Relaxed structures from a DFT study of Si on In's site next to interstitial O in In2O3 (Ia-3); on the In site with 6 O at a mean 2.19 Å

They can include metastable forms, forms that only their symmetry keeps from distorting, and reference structures, such as a clean host or a free molecule. Many lattices were held, and may come from another functional. Learned potentials proposed many of the starting structures, and made any amorphous part.

A supercell with the defect (63 In, 97 O and 1 Si atoms, charge +2, net moment 1 μB), relaxed in HSE06:
161
Lattice="0 -10.157 -10.157 0 -10.157 10.157 -10.157 0 10.157" pbc="T T T"
In -2.193 -10.15 -7.616
O -0.966 -11.56 -6.408
O -1.429 -8.807 -6.025
In -2.531 -12.361 -5.096
O -1.426 -13.872 -4.094
O -3.661 -8.807 -3.997
O -4.09 -11.583 -3.739
O -1.308 -11.1 -3.622
O -1.033 -6.492 -3.617
In -2.249 -5.054 -2.58
In -2.19 -15.239 -2.529
In -2.838 -10.221 -2.544
In -5.089 -12.718 -2.216
In -0.033 -7.612 -2.116
O -3.733 -14.254 -1.423
O -6.402 -11.123 -1.417
O -4.399 -8.66 -1.396
O -0.96 -13.815 -1.33
O -0.995 -3.769 -1.346
O -1.643 -9.124 -1.118
O -1.405 -16.579 -0.955
O -3.65 -11.487 -0.993
O -3.633 -7.643 -1.033
O -1.393 -6.686 -0.649
In -2.52 -13.059 0.001
In -7.64 -12.373 -0.011
In -10.155 -10.155 0.005
In -0.033 -10.176 0.013
In -2.533 -2.903 0.007
In -5.053 -10.302 0.089
In -0.009 -5.113 0.059
Si -2.284 -7.927 0.23
O -6.38 -8.84 0.95
O -3.649 -16.574 0.969
O -1.413 -11.492 0.988
O -1.421 -1.347 0.969
O -3.494 -9.148 1.091
O -3.229 -6.703 1.088
O -4.088 -13.802 1.333
O -1.064 -8.557 1.283
O -4.102 -3.775 1.324
O -0.959 -18.885 1.36
O -1.317 -14.274 1.43
O -6.068 -11.621 1.363
O -8.799 -11.111 1.42
O -6.297 -6.089 1.366
O -1.333 -4.089 1.441
In -4.968 -7.649 2.155
In -2.867 -15.242 2.535
In -2.188 -10.158 2.523
In -7.267 -10.148 2.55
In -2.835 -5.099 2.557
In -5.068 -12.7 2.887
In -10.144 -7.612 2.891
In -0.007 -7.576 2.909
In -5.071 -2.569 2.867
O -6.423 -14.234 3.636
O -3.75 -11.075 3.594
O -6.411 -4.133 3.638
O -4.104 -16.658 3.732
O -1.335 -16.209 3.696
O -9.181 -13.799 3.745
O -0.974 -11.577 3.728
O -8.794 -9.173 3.68
O -6.006 -8.727 3.692
O -4.095 -6.503 3.716
O -1.329 -6.035 3.706
O -3.733 -0.974 3.655
O -3.642 -13.866 4.088
O -6.49 -11.482 4.109
O -1.429 -8.817 4.059
O -8.735 -6.421 4.121
O -3.653 -3.737 4.091
In -5.092 -15.186 5.023
In -2.545 -17.433 5.087
In -10.152 -15.217 5.098
In -7.623 -13.009 5.071
In -2.533 -12.334 5.066
In -0.001 -10.171 5.074
In -10.145 -10.139 5.085
In -5.077 -10.138 5.073
In -7.61 -7.953 5.086
In -2.532 -7.273 5.091
In -10.151 -5.082 5.095
In -5.073 -5.091 5.07
In -7.618 -2.895 5.074
In -5.082 -0.023 5.073
O -6.584 -16.516 5.948
O -1.428 -13.89 6.041
O -3.65 -8.812 6.048
O -8.735 -11.48 6.056
O -6.495 -6.421 6.051
O -3.775 -16.171 6.436
O -6.056 -13.796 6.405
O -4.102 -11.569 6.397
O -0.965 -6.496 6.436
O -6.057 -3.665 6.407
O -6.446 -19.338 6.459
O -8.824 -14.236 6.502
O -1.34 -11.136 6.502
O -6.439 -9.175 6.488
O -9.231 -8.712 6.469
O -3.732 -6.047 6.499
O -8.822 -4.123 6.51
In -5.207 -17.669 7.054
In -10.152 -12.696 7.283
In -0.005 -12.72 7.281
In -5.075 -7.615 7.279
In -7.307 -15.202 7.597
In -2.874 -10.157 7.619
In -7.979 -10.141 7.62
In -7.286 -5.094 7.623
In -5.097 -12.667 7.936
In -10.151 -17.778 7.967
O -6.059 -16.635 8.733
O -8.8 -16.217 8.739
O -3.748 -14.291 8.729
O -6.437 -11.105 8.734
O -1.333 -9.189 8.745
O -9.214 -11.557 8.82
O -4.1 -8.745 8.81
O -6.066 -6.51 8.819
O -8.842 -6.053 8.762
O -9.201 -1.444 8.815
O -8.709 -18.987 9.188
O -6.516 -13.865 9.158
O -3.661 -11.532 9.176
O -8.823 -8.821 9.223
O -6.503 -3.74 9.179
In -7.571 -17.461 10.129
In -5.117 -15.208 10.086
In -10.128 -15.248 10.163
In -7.625 -12.336 10.156
In -5.067 -10.161 10.154
In -2.534 -7.961 10.159
In -7.623 -7.278 10.174
In -5.078 -5.079 10.159
O -8.704 -13.903 11.133
O -6.506 -8.826 11.12
O -8.742 -3.737 11.137
O -9.105 -16.677 11.508
O -6.033 -11.602 11.491
O -9.158 -6.508 11.534
O -8.827 -11.119 11.581
O -3.731 -9.188 11.574
O -6.412 -6.048 11.584
In -5.076 -7.62 12.346
In -10.137 -12.716 12.368
In -10.146 -2.524 12.363
In -7.922 -15.257 12.687
In -7.264 -10.167 12.691
In -7.954 -5.069 12.703
O -8.838 -9.188 13.779
O -9.172 -13.829 13.897
O -6.043 -8.744 13.893
O -6.496 -11.518 14.253
O -8.749 -6.406 14.27
In -7.665 -7.977 15.191
O -8.735 -11.512 16.208
O -9.199 -8.748 16.572
In -7.965 -10.172 17.769
